Relaxed surfaces of AuHg2InTe4 (I-42m)

Miller indices refer to the conventional cell with roughly a = 6.4 Å, c = 12.9 Å. A slab's termination, or an adsorbate's site, needn't be the most stable one. Unless it was free, the lattice is the bulk crystal's, which may come from another functional.

A (001) slab (2 Au, 4 Hg, 2 In and 8 Te atoms), relaxed in r2SCAN+rVV10 with the first 8 atoms held:
16
Lattice="6.4597 0 0 0 6.4597 0 0 0 25.7137" pbc="T T F"
Hg 3.23 0 10.406
Hg 0 3.23 10.406
Te 1.654 1.654 12.073
Te 4.805 4.805 12.073
In 0 0 13.641
Au 3.23 3.23 13.641
Te 4.805 1.654 15.209
Te 1.654 4.805 15.209
In 3.23 3.23 6.415
Au 0 0 8.368
Te 4.659 1.8 8.706
Te 1.8 4.659 8.706
Hg 3.23 0 16.937
Hg 0 3.23 16.937
Te 0.988 0.988 18.558
Te 5.472 5.472 18.558

A (101) slab (6 Au, 12 Hg, 6 In and 24 Te atoms), relaxed in r2SCAN+rVV10:
48
Lattice="6.4597 0 0 0 14.4646 0 0 0 31.6793" pbc="T T F"
Te 5.115 5.293 7.674
Te 1.763 12.172 7.741
Au 6.425 13.881 8.411
Te 1.794 7.869 9.126
Hg 3.254 4.201 9.152
Te 4.564 0.955 9.309
Hg 0.4 10.263 9.282
In 6.419 5.934 10.022
In 3.201 13.058 9.978
Te 1.33 3.555 10.873
Te 4.792 10.908 10.966
Hg 3.126 8.615 11.453
Hg 6.197 0.911 11.574
Te 4.876 6.564 12.292
Te 1.634 13.533 12.312
Au 3.196 4.499 12.539
Au 6.409 11.479 13.111
Te 4.828 2.388 13.595
Te 1.574 9.399 13.693
Hg 3.234 0.241 14.365
Hg 0.06 7.148 14.576
Te 1.744 4.952 14.965
Te 4.805 12.372 15.092
In 3.246 10.154 15.828
In 0.017 2.888 15.852
Te 1.575 0.67 16.588
Te 4.974 8.091 16.714
Hg 3.29 5.894 17.103
Hg 0.004 12.802 17.315
Te 4.804 3.643 17.986
Te 1.598 10.654 18.085
Au 3.18 1.563 18.568
Au 6.426 8.544 19.141
Te 1.646 6.478 19.387
Te 4.864 13.974 19.368
Hg 2.967 12.131 20.105
Hg 6.356 4.428 20.227
Te 1.562 2.134 20.714
Te 4.56 9.487 20.807
In 3.189 7.109 21.657
In 6.431 14.448 21.702
Hg 3.63 2.78 22.397
Te 1.334 12.088 22.371
Hg 0.024 8.842 22.527
Te 5.023 5.174 22.553
Au 3.195 13.626 23.268
Te 4.993 0.87 23.938
Te 1.885 7.749 24.005

A (110) slab (3 Au, 6 Hg, 3 In and 12 Te atoms), relaxed in r2SCAN+rVV10 with the first 8 atoms held:
24
Lattice="7.9207 0 0 -2.6525 7.4634 0 0 0 25.8149" pbc="T T F"
In 0 0 11.738
Te 2.63 1.007 11.738
Au 2.634 3.732 11.738
Te 5.2 4.648 11.738
Hg 3.96 0 14.022
Hg -1.326 3.732 14.022
Te 1.353 4.636 13.966
Te 6.639 0.904 14.077
Te 2.629 0.901 6.955
Te 5.299 4.684 6.955
In 2.965 3.498 7.832
Au -2.265 7.19 7.798
Hg 3.866 0.09 9.335
Hg 6.478 3.791 9.335
Te 6.586 0.942 9.461
Te 1.244 4.713 9.598
Te 2.452 0.889 16.261
In 2.676 3.702 16.302
Te 5.251 4.855 16.261
Au 7.523 0.28 16.533
Hg -1.061 3.345 17.93
Hg 1.762 7.343 17.93
Te 1.402 4.601 18.614
Te 6.74 0.834 19.01
